Relaxed structures: amorphous SiO2/HfO2 with an oxide layer of 75% Tl and 25% Sn

Each slab has the added oxide between SiO2 below and HfO2 above. Learned potentials melted, quenched and relaxed it. DFT then relaxed only its middle, for up to 12 steps.

A slab (Hf24O103Si24Sn2Tl6), relaxed in r2SCAN:
159
Lattice="10.5 0 0 0 10.5 0 0 0 29" pbc="T T F"
O 0.204 5.249 5.169
O 2.096 7.242 5.303
O 9.776 2.42 5.424
O 10 7.893 5.525
O 7.37 8.236 5.508
O 7.091 1.838 5.57
O 4.869 7.239 5.638
O 8.949 10.359 5.633
Si 0.604 6.722 5.79
Si 10.411 3.842 6.006
Si 8.625 1.405 6.056
Si 3.409 7.758 6.147
Si 8.78 8.806 6.106
O 4.255 3.054 6.174
O 3.461 9.398 6.172
Si 6.324 7.329 6.36
Si 5.748 2.313 6.457
O 7.015 5.874 6.549
O 1.421 3.504 6.589
O 9.135 4.276 6.919
O 5.224 0.851 6.978
Si 2.862 2.906 7.096
Si 3.783 0.12 7.203
O 2.651 1.291 7.165
O 6.499 3.457 7.329
Si 7.624 4.631 7.373
O 0.657 6.54 7.407
O 3.221 7.095 7.625
O 8.755 1.414 7.699
O 6.136 8.044 7.824
O 8.639 8.682 7.755
Si 1.826 6.92 8.449
O 3.176 3.6 8.554
Si 7.291 8.768 8.714
O 3.758 9.966 8.664
O 7.843 4.937 8.937
O 7.026 10.352 8.962
Si 8.114 1.108 9.138
O 1.635 8.354 9.201
O 1.392 0.497 9.445
O 0.716 3.078 9.46
O 1.801 5.666 9.473
Si 2.039 4.069 9.631
Si 2.4 9.744 9.603
O 7.324 2.363 9.727
Si 7.054 3.973 10.028
O 9.44 0.939 10.079
Si 0.447 1.61 10.179
O 5.514 4.174 10.2
O 7.611 8.113 10.193
Tl 4.664 2.052 10.689
O 2.679 3.774 11.074
O 2.684 9.7 11.183
O 7.837 4.25 11.453
O 0.778 1.782 11.746
Si 7.811 7.653 11.735
O 9.293 7.001 12.015
O 6.643 6.542 12.167
O 0.068 4.643 12.423
O 4.762 9.098 12.524
Tl 0.044 9.542 12.585
Sn 1.577 3.44 12.663
Si 7.125 5.023 12.658
Si 3.187 9.349 12.688
O 7.497 8.733 12.924
O 5.796 4.314 13.172
Si 9.819 5.868 13.154
O 2.32 8.132 13.264
O 3.041 4.733 13.604
O 2.891 0.101 13.694
O 4.118 2.374 13.696
O 8.336 5.328 13.736
Sn 5.764 8.109 13.845
Si 4.449 3.968 14.023
O 0.326 6.485 14.249
Tl 7.238 1.313 14.285
O 1.577 2.311 14.294
Si 2.984 1.494 14.511
O 4.514 6.905 14.726
Hf 2.38 6.691 14.804
O 5.972 9.46 15.312
O 4.946 4.007 15.538
Tl 0.183 10.29 15.842
Tl 0.149 3.834 15.964
O 3.212 1.358 16.087
O 8.679 1.163 16.152
O 2.506 5.207 16.182
O 2.06 7.843 16.395
Tl 8.539 7.89 16.563
Si 5.613 9.413 16.88
Hf 4.18 4.852 17.145
O 4.102 9.671 17.412
O 6.434 0.077 17.703
O 6.02 8.095 17.709
O 6.125 5.552 17.779
O 1.257 2.643 17.877
Hf 8.184 1.232 18.02
O 9.205 3.179 18.012
Hf 2.781 1.43 18.062
O 6.769 2.851 18.139
O 9.195 6.203 18.105
O 1.656 10.159 18.113
Hf 2.725 8.317 18.185
O 9.296 9.806 18.179
O 3.934 3.315 18.375
O 3.701 6.453 18.397
Hf 7.869 4.621 18.524
Hf 5.497 6.813 19.357
O 4.232 1.056 19.495
Hf 0.124 2.971 19.529
Hf 0.193 10.155 19.529
Hf 5.455 2.728 19.606
Hf 5.517 9.924 19.585
O 9.464 1.292 19.688
Hf 10.479 6.18 19.676
O 1.068 8.08 19.683
O 4.132 8.459 19.769
O 1.31 4.777 19.916
O 6.722 1.133 20.086
O 1.48 1.307 20.055
O 9.215 4.646 20.1
O 6.443 4.732 20.071
O 6.749 8.274 20.112
O 0.235 2.977 21.694
O 5.484 2.978 21.699
O 0.234 6.483 21.695
O 5.485 6.477 21.695
O 0.236 9.979 21.696
O 5.484 9.978 21.697
O 2.763 2.981 21.892
O 8.011 2.974 21.892
O 2.762 6.483 21.888
O 8.012 6.479 21.894
O 2.764 9.982 21.891
O 8.013 9.975 21.896
Hf 1.649 1.231 22.179
Hf 6.897 1.225 22.182
Hf 1.649 4.732 22.176
Hf 6.899 4.726 22.181
Hf 1.646 8.232 22.177
Hf 6.898 8.227 22.182
Hf 4.235 2.98 23.284
Hf 9.485 2.976 23.279
Hf 4.232 6.48 23.279
Hf 9.485 6.479 23.282
Hf 4.232 9.979 23.282
Hf 9.486 9.977 23.284
O 0.281 4.731 23.649
O 5.523 8.227 23.65
O 0.28 1.23 23.652
O 3.087 1.231 23.708
O 5.529 1.227 23.656
O 8.338 1.228 23.709
O 3.089 4.732 23.703
O 5.531 4.731 23.655
O 8.341 4.726 23.704
O 0.276 8.232 23.651
O 3.082 8.231 23.707
O 8.334 8.228 23.715

A slab (Hf24O103Si24Sn2Tl6), relaxed in r2SCAN:
159
Lattice="10.5 0 0 0 10.5 0 0 0 29" pbc="T T F"
O 7.592 0.254 5.234
O 5.003 0.852 5.225
O 8.409 8.034 5.24
O 2.281 0.068 5.511
O 10.147 10.115 5.46
O 7.334 5.437 5.612
O 4.732 4.597 5.674
O 6.743 2.852 5.78
Si 8.635 9.6 5.762
Si 6.46 1.243 5.895
O 2.041 4.934 5.948
Si 3.574 0.929 6.023
O 3.147 2.494 5.978
O 9.927 5.965 6.045
Si 8.407 6.592 6.07
Si 6.264 4.363 6.23
Si 3.355 4.049 6.363
Si 0.918 10.482 6.409
Si 0.693 5.272 6.816
O 0.814 1.424 7.131
Tl 3.172 7.81 7.201
O 8.428 9.501 7.371
O 3.861 0.274 7.499
O 6.341 0.931 7.487
O 0.218 3.897 7.481
O 7.872 6.981 7.562
O 0.94 9.397 7.613
O 5.873 8.886 7.678
O 6.105 4.55 7.861
O 3.555 4.084 7.988
O 1.153 6.205 8.043
Si 7.405 8.448 8.067
Si 5.293 10.36 8.139
Si 0.314 2.493 8.222
O 9.287 2.164 8.615
Si 4.897 4.13 8.902
Si 1.136 9.831 9.247
O 1.187 2.653 9.533
O 5.39 2.696 9.477
O 7.49 0.723 9.613
Si 1.047 6.877 9.56
O 1.725 8.34 9.634
O 5.157 0.113 9.727
O 2.257 0.303 9.693
O 7.592 8.237 9.665
O 10.119 10.354 9.694
Si 9.037 1.072 9.848
O 10.013 7.198 9.824
Si 6.106 1.392 10.14
O 4.513 5.156 10.075
O 2.018 6.065 10.539
Si 8.727 7.647 10.75
Si 1.106 3.077 11.116
O 10.375 4.191 11.073
Si 3.247 5.193 11.147
O 2.599 3.735 11.344
O 8.95 1.603 11.404
O 8.442 6.166 11.387
O 6.339 1.745 11.679
Tl 2.963 0.431 11.909
O 8.832 8.716 11.906
Si 9.208 4.87 11.991
O 7.926 3.878 12.12
O 1.024 1.895 12.167
Si 7.748 2.288 12.344
O 3.871 5.688 12.527
Tl 6.317 8.652 12.97
O 10.019 5.117 13.373
Tl 9.739 10.382 13.414
O 5 2.914 13.838
O 7.745 1.962 13.886
O 6.361 6.337 13.891
Hf 5.015 4.863 13.974
Tl 2.293 2.491 14.803
Si 10.258 5.669 14.882
O 1.299 6.232 15.039
O 9.181 6.842 15.109
O 6.81 0.157 15.307
Hf 6.12 2.147 15.298
O 6.524 4.281 15.419
Tl 1.992 9.613 15.365
O 3.652 4.946 15.483
Sn 7.385 6.15 15.602
O 4.375 1.143 15.822
O 10.032 4.48 15.943
Si 2.672 6.193 15.891
O 3.453 7.598 15.906
O 6.756 8.002 15.96
Si 6.831 9.525 16.397
O 5.521 9.6 17.44
O 0.391 10.038 17.368
O 8.094 2.449 17.536
O 5.476 2.728 17.462
O 7.967 5.693 17.5
O 2.49 5.87 17.498
O 8.009 9.848 17.501
O 0.126 2.47 17.668
O 2.915 2.669 17.66
O 5.219 6.11 17.66
O 3.021 9.667 17.693
Hf 4.183 0.948 17.816
Sn 9.324 4.11 17.771
Hf 4.227 7.943 17.879
Hf 9.536 0.81 18.042
Hf 4.215 4.337 17.997
O 0.365 4.562 19.019
Hf 6.794 2.585 19.146
O 0.467 7.856 19.098
Hf 1.469 9.618 19.065
O 5.674 0.85 19.248
Hf 1.547 2.597 19.153
Hf 6.818 6.153 19.171
Hf 1.455 6.227 19.262
O 5.641 7.913 19.338
Hf 6.905 9.528 19.258
O 5.656 4.328 19.418
O 3.007 7.752 19.518
O 0.363 0.818 19.574
O 2.896 0.93 19.561
O 8.2 4.267 19.587
O 2.928 4.361 19.615
O 8.192 0.808 19.652
O 8.073 7.827 19.653
O 1.788 2.593 21.27
O 7.037 2.596 21.282
O 1.786 6.097 21.275
O 7.033 6.099 21.287
O 1.784 9.588 21.27
O 7.031 9.592 21.283
O 4.317 2.592 21.472
O 9.564 2.594 21.476
O 4.316 6.092 21.468
O 9.562 6.094 21.475
O 4.313 9.59 21.477
O 9.56 9.589 21.48
Hf 3.204 0.841 21.754
Hf 8.452 0.842 21.765
Hf 3.202 4.341 21.753
Hf 8.45 4.342 21.768
Hf 3.199 7.84 21.756
Hf 8.446 7.842 21.77
Hf 0.542 2.59 22.859
Hf 5.787 2.59 22.865
Hf 0.536 6.09 22.861
Hf 5.781 6.091 22.869
Hf 0.54 9.588 22.86
Hf 5.785 9.59 22.869
O 1.835 0.838 23.224
O 7.082 0.843 23.236
O 1.835 4.337 23.228
O 7.081 4.339 23.243
O 1.835 7.843 23.235
O 7.081 7.846 23.248
O 4.64 0.842 23.288
O 9.895 0.842 23.288
O 4.638 4.344 23.285
O 9.894 4.344 23.29
O 4.638 7.838 23.288
O 9.893 7.838 23.292

A slab (Hf24O103Si24Sn2Tl6), relaxed in r2SCAN:
159
Lattice="10.5 0 0 0 10.5 0 0 0 29" pbc="T T F"
O 1.678 7.81 5.078
O 2.26 10.498 5.31
O 1.025 2.388 5.52
O 9.948 6.637 5.543
O 1.518 5.007 5.575
O 4.038 8.484 5.73
O 7.526 5.428 5.848
Si 2.509 8.99 5.835
Si 1.042 6.544 5.859
Si 2.102 1.363 6.185
O 3.497 2.172 6.175
O 5.216 6.1 6.21
O 5.687 0.768 6.335
O 5.747 3.474 6.25
Si 0.705 3.779 6.295
O 9.637 4.157 6.268
Si 9.001 5.64 6.397
Si 6.244 4.941 6.696
Si 4.938 7.596 6.738
Si 4.978 2.168 6.79
O 6.199 8.6 7.01
O 2.074 9.091 7.388
O 1.365 6.654 7.458
Si 6.011 10.142 7.477
O 1.629 1.094 7.734
O 0.963 3.523 7.897
O 8.922 6.267 7.889
O 7.383 0.137 8.144
O 4.189 7.248 8.106
O 9.574 1.588 8.194
O 6.573 4.87 8.303
O 4.911 2.234 8.433
Si 1.471 7.997 8.383
Si 0.591 2.062 8.537
O 4.709 10.22 8.502
O 10.448 8.305 8.81
Si 8.236 1.189 9.012
O 7.513 2.593 9.247
Si 9.474 7.059 9.174
Si 4.515 1.017 9.475
Si 6.967 4.031 9.643
Si 3.834 7.203 9.681
O 2.327 7.834 9.736
O 3.755 5.653 10.137
O 10.323 5.975 10.069
O 0.642 2.17 10.157
O 8.333 7.694 10.157
O 3.162 1.043 10.263
O 8.613 0.428 10.365
O 5.76 0.898 10.55
O 5.684 3.894 10.614
O 8.114 4.727 10.564
O 4.671 8.051 10.773
Si 9.492 5.224 11.247
Si 4.665 4.945 11.278
Tl 2.307 9.926 11.647
Si 0.436 2.474 11.73
Si 8.398 7.859 11.782
O 10.331 3.998 11.906
Si 8.722 0.334 11.953
Si 5.67 0.609 12.12
O 5.447 6.085 12.076
O 9.139 9.263 12.25
O 3.697 4.125 12.294
O 9.148 6.466 12.307
Si 5.326 7.829 12.315
O 9.914 1.361 12.377
O 6.958 7.992 12.443
O 1.851 2.295 12.521
O 7.263 0.738 12.634
O 5.101 9.671 12.568
O 4.614 1.68 12.821
Si 3.352 2.721 13.036
O 4.564 7.61 13.77
Tl 2.482 6.332 13.921
O 3.278 2.96 14.618
Tl 6.019 5.304 14.707
O 8.783 2.868 14.875
Tl 6.715 2.059 15.122
Tl 4.478 9.538 15.068
Tl 9.672 7.311 15.268
O 0.87 5.073 15.983
Sn 9.762 3.811 16.2
O 3.89 5.328 16.163
O 8.305 5.534 16.182
Sn 2.522 3.77 16.265
O 0.924 2.43 16.523
O 3.293 2.455 17.675
O 6.053 7.232 17.752
O 9.303 2.134 17.881
O 2.49 7.328 17.877
O 9.684 7.264 17.896
O 9.563 10.131 17.93
Hf 0.709 0.914 18.017
O 6.156 2.03 17.987
O 6.089 4.761 18.007
O 6.095 10.052 18
O 2.548 10.341 17.96
O 9.723 4.681 18.071
O 2.445 4.768 18.14
Hf 4.342 6.035 18.096
Hf 7.781 6.027 18.105
Hf 4.425 0.873 18.364
Hf 0.855 6.124 18.388
Hf 7.796 0.835 18.454
Hf 6.059 8.581 19.418
Hf 2.552 8.749 19.409
Hf 9.608 8.684 19.447
O 0.923 2.274 19.46
Hf 6.109 3.436 19.517
Hf 2.694 3.387 19.57
Hf 9.576 3.378 19.585
O 4.304 7.544 19.586
O 7.827 7.545 19.572
O 0.847 7.56 19.812
O 4.382 2.192 19.902
O 7.826 2.228 19.916
O 4.332 4.788 19.885
O 7.881 4.779 19.88
O 4.306 10.035 19.92
O 0.797 10.086 19.861
O 0.805 4.795 20.025
O 7.867 10.025 19.966
O 2.587 3.651 21.622
O 6.089 3.651 21.624
O 9.589 3.652 21.626
O 2.589 8.901 21.611
O 6.086 8.903 21.612
O 9.589 8.906 21.61
O 2.588 0.927 21.806
O 6.088 0.927 21.81
O 9.588 0.932 21.808
O 2.589 6.175 21.817
O 6.089 6.175 21.816
O 9.589 6.178 21.806
Hf 0.837 5.06 22.106
Hf 4.338 5.061 22.108
Hf 7.839 5.06 22.108
Hf 0.837 10.312 22.093
Hf 4.337 10.311 22.092
Hf 7.838 10.314 22.093
Hf 2.588 2.393 23.202
Hf 6.088 2.393 23.204
Hf 9.588 2.394 23.206
Hf 2.589 7.649 23.198
Hf 6.089 7.65 23.198
Hf 9.589 7.648 23.193
O 0.838 1.244 23.624
O 4.336 1.244 23.622
O 7.838 1.244 23.626
O 0.839 3.686 23.578
O 4.337 3.686 23.577
O 7.837 3.686 23.58
O 0.834 6.499 23.628
O 4.339 6.499 23.631
O 7.842 6.5 23.628
O 0.837 8.939 23.564
O 4.336 8.94 23.565
O 7.835 8.939 23.561

A slab (Hf24O103Si24Sn2Tl6), relaxed in r2SCAN:
159
Lattice="10.5 0 0 0 10.5 0 0 0 29" pbc="T T F"
O 0.426 2.668 5.088
O 3.056 2.138 5.21
O 5.72 2.302 5.153
O 8.345 2.953 5.24
O 6.562 4.777 5.718
Si 6.883 3.196 5.848
Si 9.728 3.36 5.948
Si 4.426 1.811 6.001
Si 1.737 2.535 6.043
O 4.343 6.039 6.043
O 10.031 4.957 6.073
O 3.531 8.483 6.121
O 1.696 6.511 6.221
O 4.562 0.267 6.377
Si 3.181 6.99 6.623
O 1.871 3.975 6.812
Si 5.746 5.693 6.767
Si 0.891 5.282 6.913
O 1.403 1.349 7.12
Si 4.098 9.515 7.244
O 6.633 6.939 7.255
O 4.299 2.592 7.424
O 6.863 2.815 7.443
O 9.836 2.84 7.502
O 9.449 0.381 7.977
Si 0.095 1.511 8.075
O 5.412 4.876 8.129
O 5.341 8.984 8.133
Si 5.512 3.273 8.243
O 3.284 7.019 8.257
O 7.892 8.933 8.305
O 2.936 9.624 8.395
O 0.522 5.616 8.452
Si 6.588 8.017 8.459
Si 8.432 10.261 9.077
Si 2.662 8.23 9.166
O 1.087 7.982 9.4
O 7.248 0.769 9.589
O 0.759 1.749 9.574
O 5.614 2.785 9.734
Si 0.441 6.538 9.748
O 6.332 7.235 9.906
O 3.298 2.733 10.326
O 9.444 6.769 10.324
O 9.283 9.908 10.405
Si 2.009 1.811 10.639
O 3.418 8.373 10.572
O 5.069 10.429 10.735
O 1.321 5.812 10.909
Si 6.339 0.902 10.983
O 2.478 0.308 11.067
Si 4.718 3.249 11.147
O 5.326 4.838 11.078
Si 6.032 6.284 11.218
Si 3.716 9.798 11.307
O 5.769 2.148 11.911
O 7.524 6.038 11.935
Si 8.914 6.909 11.863
O 1.395 2.477 12.011
Si 8.811 9.949 11.972
O 7.355 0.191 12.056
O 5.12 7.032 12.358
O 8.553 8.389 12.364
Tl 9.35 2.59 12.475
Si 1.245 6.039 12.516
O 3.811 3.53 12.628
O 10.178 6.451 12.813
O 9.82 0.232 12.917
O 2.411 7.084 12.923
O 3.857 9.307 12.861
Si 2.295 3.292 13.136
Si 3.901 7.702 13.216
O 1.501 4.691 13.333
Tl 6.05 4.738 14.186
O 2.142 2.535 14.536
Tl 1.028 9.301 14.526
O 4.164 7.467 14.788
Tl 8.14 0.605 15.161
O 7.03 6.91 15.337
Tl 4.725 1.149 15.39
O 9.611 8.889 16.036
O 2.605 0.114 16.22
Sn 5.459 7.837 16.238
O 6.227 9.654 16.241
Hf 1.454 1.819 16.28
O 10.012 5.71 16.33
Sn 8.71 7.182 16.334
O 10.364 0.771 16.485
Tl 2.971 4.98 16.993
O 5.186 6.317 17.54
O 0.65 3.354 17.592
O 8.058 0.64 17.948
O 2.49 1.841 17.942
O 4.884 3.542 17.927
O 7.988 6.002 17.948
O 4.502 8.715 17.95
O 4.761 0.753 18.043
O 8.061 3.475 18.018
O 8.074 8.535 17.974
Hf 9.768 9.952 17.977
Hf 9.743 4.681 18.085
O 1.182 9.09 18.134
Hf 2.979 10.242 18.288
Hf 6.38 4.736 18.44
Hf 6.384 10.099 18.379
O 2.755 6.42 19.105
O 10.134 1.046 19.33
O 10.127 6.327 19.271
Hf 8.234 2.068 19.51
Hf 4.539 2.252 19.503
Hf 1.279 2.376 19.544
Hf 4.524 7.33 19.496
Hf 8.115 7.347 19.605
Hf 1.199 7.634 19.563
O 6.446 1.076 19.805
O 6.294 6.222 19.866
O 6.41 8.762 19.94
O 9.779 8.786 19.939
O 2.857 0.902 19.989
O 2.905 3.556 20.024
O 6.398 3.55 20.049
O 9.914 3.579 19.965
O 2.983 8.781 20.008
O 4.652 2.408 21.649
O 1.15 7.659 21.642
O 4.651 7.66 21.643
O 8.155 7.655 21.644
O 1.15 2.408 21.652
O 8.16 2.405 21.653
O 1.148 4.933 21.844
O 4.649 4.932 21.846
O 8.152 4.932 21.845
O 1.15 10.186 21.836
O 4.654 10.186 21.838
O 8.153 10.183 21.834
Hf 2.898 3.818 22.135
Hf 6.401 3.82 22.136
Hf 9.9 3.815 22.139
Hf 2.9 9.072 22.122
Hf 6.402 9.069 22.126
Hf 9.901 9.065 22.122
Hf 8.153 1.148 23.232
Hf 1.15 1.151 23.232
Hf 4.653 1.155 23.231
Hf 1.149 6.407 23.228
Hf 4.648 6.408 23.229
Hf 8.151 6.405 23.231
O 2.902 2.445 23.606
O 6.4 2.446 23.606
O 9.901 2.442 23.614
O 2.897 7.699 23.595
O 6.397 7.7 23.601
O 9.901 7.697 23.6
O 2.901 0.004 23.651
O 6.405 0.004 23.654
O 9.899 -0.001 23.652
O 2.898 5.258 23.659
O 6.4 5.26 23.658
O 9.898 5.256 23.662

A slab (Hf24O103Si24Sn2Tl6), relaxed in r2SCAN:
159
Lattice="10.5 0 0 0 10.5 0 0 0 29" pbc="T T F"
O 8.34 2.939 5.088
O 9.342 5.638 5.327
O 2.795 9.296 5.518
O 4.373 0.968 5.676
O 0.444 3.66 5.686
O 0.24 7.899 5.652
Si 9.357 4.074 5.774
O 2.63 5.498 5.792
O 7.881 7.636 6.048
O 5.598 9.187 6.098
O 5.832 3.13 6.216
Si 9.432 7.019 6.195
Si 4.148 9.952 6.223
O 2.979 3.093 6.293
Si 1.805 4.212 6.418
O 5.072 6.774 6.386
Si 1.552 8.604 6.391
Si 4.413 2.364 6.524
Si 7.42 2.819 6.496
Si 6.339 7.835 6.662
Si 3.541 6.37 6.841
O 8.438 3.956 7.172
O 2.469 7.542 7.255
O 0.802 9.751 7.254
O 7.462 1.465 7.429
O 9.897 6.681 7.735
O 3.784 10.035 7.816
O 1.189 4.68 7.875
O 4.423 2.023 8.113
O 3.766 5.393 8.115
O 6.7 7.83 8.24
Si 0.62 0.262 8.494
O 9.77 1.144 8.48
O 1.883 1.278 8.494
Si 3.447 0.871 8.677
Si 0.252 5.694 8.736
Si 8.202 1.289 8.884
O 7.363 0.06 9.543
Si 4.305 5.44 9.643
O 5.893 5.832 9.731
O 1.137 6.73 9.669
Si 6.787 7.184 9.714
O 9.886 4.825 9.798
O 0.368 9.799 9.787
O 8.005 2.54 9.864
O 3.816 0.57 10.193
O 8.259 6.743 10.223
O 3.894 4.059 10.348
O 3.679 6.71 10.391
Si 2.224 7.254 10.782
O 6.484 8.411 10.768
Si 8.939 5.469 10.942
Si 7.259 9.828 10.98
O 2.467 8.8 11.104
Si 7.354 2.947 11.278
Si 10.399 9.729 11.337
O 5.788 2.7 11.37
O 7.831 4.457 11.53
O 8.792 9.919 11.491
Sn 2.788 0.205 11.802
Si 4.323 3.355 11.776
O 0.776 0.361 12.118
O 0.017 8.303 12.077
O 6.412 0.01 12.218
O 1.818 6.482 12.198
O 3.258 2.195 12.257
O 9.755 5.837 12.294
O 8.05 2.012 12.457
Si 0.367 6.91 12.831
O 4.498 4.422 12.933
Si 7.112 0.983 13.34
Tl 4.755 8.205 13.42
O 3.431 10.143 13.564
Tl 10.065 3.051 13.793
O 6.074 1.932 14.189
O 7.94 0.076 14.399
O 0.39 7.053 14.404
Tl 3.17 5.322 14.491
Tl 3.426 1.782 14.704
Tl 0.797 9.432 14.788
O 8.211 3.174 15.231
Tl 8.131 6.177 15.274
Si 6.732 2.704 15.545
O 5.828 3.933 16.138
O 6.179 8.452 16.054
Hf 7.686 9.761 16.213
O 9.175 8.407 16.483
O 6.562 1.439 16.622
O 8.901 0.081 17.735
O 4.039 6.345 17.748
O 1.371 2.834 17.809
O 1.266 6.265 17.756
O 6.553 6.302 17.756
O 1.015 9.789 17.834
O 3.992 9.855 17.836
O 9.374 2.873 17.946
Hf 5.257 4.685 17.915
O 9.287 6.106 17.896
O 4.28 2.764 17.964
Sn 0.029 7.922 17.961
Hf 5.438 8.022 17.97
O 6.528 9.81 18.022
Hf 5.264 0.953 18.187
Hf 0.128 1.147 18.231
Hf 0.17 4.538 18.293
O 6.836 4.331 19.194
Hf 7.893 6.254 19.311
Hf 2.738 6.355 19.342
Hf 2.792 2.817 19.375
Hf 2.644 9.745 19.359
Hf 7.977 9.863 19.43
O 6.808 1.243 19.523
Hf 8.084 2.792 19.458
O 1.553 8.022 19.529
O 6.846 8.009 19.546
O 1.618 1.06 19.607
O 9.344 8.199 19.646
O 1.609 4.573 19.671
O 4.127 4.615 19.773
O 4.091 8.063 19.785
O 4.093 1.046 19.883
O 9.427 1.071 19.914
O 9.357 4.56 19.901
O 2.972 2.83 21.509
O 8.223 2.83 21.499
O 2.973 6.329 21.51
O 8.224 6.33 21.499
O 2.972 9.832 21.51
O 8.223 9.831 21.5
O 0.25 2.827 21.7
O 5.498 2.826 21.705
O 0.251 6.327 21.698
O 5.498 6.325 21.703
O 0.249 9.826 21.701
O 5.498 9.826 21.705
Hf 4.385 1.077 21.997
Hf 9.637 1.076 21.985
Hf 4.385 4.575 21.996
Hf 9.637 4.577 21.984
Hf 4.386 8.076 21.995
Hf 9.637 8.076 21.984
Hf 1.72 2.825 23.092
Hf 6.974 2.825 23.086
Hf 1.719 6.325 23.092
Hf 6.974 6.325 23.085
Hf 1.72 9.825 23.092
Hf 6.974 9.825 23.087
O 0.573 1.076 23.512
O 3.014 1.079 23.469
O 5.827 1.075 23.517
O 8.267 1.079 23.457
O 0.573 4.577 23.514
O 3.014 4.576 23.468
O 5.827 4.576 23.517
O 8.267 4.578 23.455
O 0.573 8.075 23.514
O 3.015 8.078 23.466
O 5.827 8.075 23.517
O 8.266 8.077 23.454

A slab (Hf24O103Si24Sn2Tl6), relaxed in r2SCAN:
159
Lattice="10.5 0 0 0 10.5 0 0 0 29" pbc="T T F"
O 6.88 1.986 5.163
O 9.453 3.037 5.153
O 0.9 5.006 5.257
O 8.8 5.603 5.378
O 7.811 8.13 5.399
O 8.746 0.333 5.536
O 3.539 5.602 5.555
Si 8.409 1.913 5.739
O 6.226 5.941 5.657
O 4.389 0.881 5.816
Si 9.922 4.499 5.773
O 1.839 7.519 5.767
O 4.967 3.49 5.862
Si 2.026 5.938 6.02
Si 7.684 6.596 6
Si 5.539 1.998 6.086
O 10.185 8.838 6.086
Si 8.664 9.329 6.147
O 2.057 10.131 6.068
Si 4.941 5.082 6.173
Si 1.22 8.806 6.51
Si 3.386 0.126 6.857
O 8.416 2.32 7.31
O 10.035 4.465 7.402
O 3.985 9.291 7.543
O 5.978 1.661 7.632
O 1.813 5.718 7.621
O 7.998 6.759 7.614
O 8.048 9.364 7.667
O 4.933 5.23 7.777
O 3.024 1.074 8.101
O 1.264 8.725 8.132
O 1.68 3.224 8.199
Si 0.859 4.606 8.316
O 5.887 7.891 8.326
Si 7.259 2.281 8.426
Si 7.469 8.053 8.466
Si 4.512 8.521 8.844
Si 2.743 2.341 9.033
O 6.709 3.698 9.049
Si 5.19 4.306 9.066
O 4.141 3.114 9.188
O 3.555 7.316 9.346
O 7.889 1.382 9.605
Si 0.687 9.004 9.587
O 9.998 10.094 9.578
O 0.453 4.966 9.845
O 7.892 7.993 9.985
O 0.34 7.536 10.159
O 4.807 9.431 10.188
Si 9.124 0.697 10.403
O 4.92 5.243 10.371
O 2.217 2.059 10.525
O 1.874 9.547 10.555
Si 3.868 6.44 10.668
O 10.146 1.843 10.914
Si 0.831 6.177 10.85
O 2.416 5.973 11.217
Tl 7.739 6.045 11.178
O 8.468 0.018 11.689
Si 1.071 2.038 11.694
Si 4.861 8.954 11.747
O 4.609 7.335 11.793
Si 1.978 9.712 12.16
O 0.064 6.213 12.283
O 6.294 9.18 12.445
O 3.567 9.595 12.543
O 1.398 0.662 12.581
O 1.032 3.225 12.734
O 8.834 8.157 12.8
Si 7.875 9.497 12.756
O 1.05 8.601 12.904
Si 10.311 7.569 13.248
Tl 1.837 4.926 14.074
O 7.941 10.2 14.194
O 10.338 7.061 14.739
Tl 10.421 1.737 15.007
O 5.06 10.377 15.155
Tl 8.411 6.234 15.638
Tl 5.543 3.167 15.893
Hf 6.888 10.245 15.869
Tl 4.794 6.951 15.952
Sn 3.344 10.424 16.051
O 2.155 1.453 16.193
O 7.379 1.579 16.413
O 7.381 8.405 16.425
O 2.799 8.584 16.408
O 3.879 0.35 17.909
O 3.545 3.366 18.133
O 3.536 6.592 18.103
O 6.342 10.215 18.104
O 8.829 10.277 18.126
O 1.031 3.345 18.203
O 8.76 3.35 18.206
O 6.258 3.379 18.229
O 1.019 6.672 18.191
O 6.252 6.673 18.248
O 8.764 6.681 18.194
O 1.267 10.205 18.296
Hf 2.312 1.655 18.449
Sn 2.211 8.337 18.353
Hf 7.657 1.57 18.459
Hf 7.608 8.479 18.481
Hf 2.332 4.987 18.645
Hf 7.598 5.012 18.69
O 3.808 8.639 19.579
Hf 4.962 10.365 19.636
Hf 4.888 3.278 19.741
Hf 10.167 3.262 19.727
Hf 4.904 6.797 19.716
Hf 10.163 6.763 19.741
Hf 10.221 10.256 19.674
O 9.085 1.51 19.934
O 9.078 8.516 19.928
O 3.744 1.563 19.994
O 6.32 1.526 20.094
O 1.061 1.558 20.123
O 3.768 5.028 20.065
O 9.028 5.017 20.1
O 1.078 8.429 20.149
O 6.282 8.529 20.138
O 1.053 5.018 20.202
O 6.292 5.023 20.229
O 5.161 3.273 21.846
O 10.41 3.268 21.838
O 5.161 6.773 21.845
O 10.409 6.772 21.838
O 5.162 10.276 21.846
O 10.411 10.273 21.842
O 2.441 3.275 22.033
O 7.689 3.275 22.04
O 2.44 6.773 22.038
O 7.69 6.777 22.045
O 2.441 10.272 22.037
O 7.691 10.278 22.04
Hf 1.326 1.522 22.319
Hf 6.575 1.526 22.329
Hf 1.328 5.021 22.32
Hf 6.578 5.025 22.33
Hf 1.328 8.523 22.322
Hf 6.579 8.527 22.328
Hf 3.912 3.273 23.429
Hf 9.166 3.273 23.427
Hf 3.914 6.772 23.43
Hf 9.168 6.773 23.43
Hf 3.913 10.273 23.429
Hf 9.165 10.275 23.429
O 2.769 1.525 23.845
O 5.211 1.523 23.806
O 10.463 1.524 23.798
O 5.212 5.024 23.805
O 10.464 5.021 23.795
O 5.212 8.522 23.802
O 10.464 8.518 23.798
O 8.02 1.526 23.854
O 2.769 5.023 23.851
O 8.022 5.024 23.856
O 2.769 8.524 23.852
O 8.022 8.529 23.855
